Relaxed crystal structures

Cs2MnBr2Cl4 (I4/mmm), relaxed in r2SCAN+U:
{"group": "I4/mmm", "cell": {"a": 7.513, "c": 10.117}, "sites": [["Cs", "4d", 0, 0.5, 0.25], ["Mn", "2a", 0, 0, 0], ["Br", "4e", 0, 0, 0.2465], ["Cl", "8h", 0.2165, 0.2165, 0]]}

CsMnCl4 (P4/mmm), relaxed in r2SCAN+U:
{"group": "P4/mmm", "cell": {"a": 4.861, "c": 7.7}, "sites": [["Cs", "1d", 0.5, 0.5, 0.5], ["Mn", "1a", 0, 0, 0], ["Cl", "2f", 0, 0.5, 0], ["Cl", "2g", 0, 0, 0.2997]]}

Cs3MnCl4 (R-3m), relaxed in r2SCAN+U:
{"group": "R-3m", "cell": {"a": 9.092, "c": 28.256}, "sites": [["Cs", "9e", 0.5, 0, 0], ["Cs", "9d", 0.5, 0, 0.5], ["Mn", "6c", 0, 0, 0.047], ["Cl", "6c", 0, 0, 0.2516], ["Cl", "18h", 0.1453, 0.2906, 0.0834]]}

MnCl2 (Pn-3m), relaxed in r2SCAN+U:
{"group": "Pn-3m", "origin": 1, "cell": {"a": 5.466}, "sites": [["Mn", "2a", 0, 0, 0], ["Cl", "4b", 0.25, 0.25, 0.25]]}
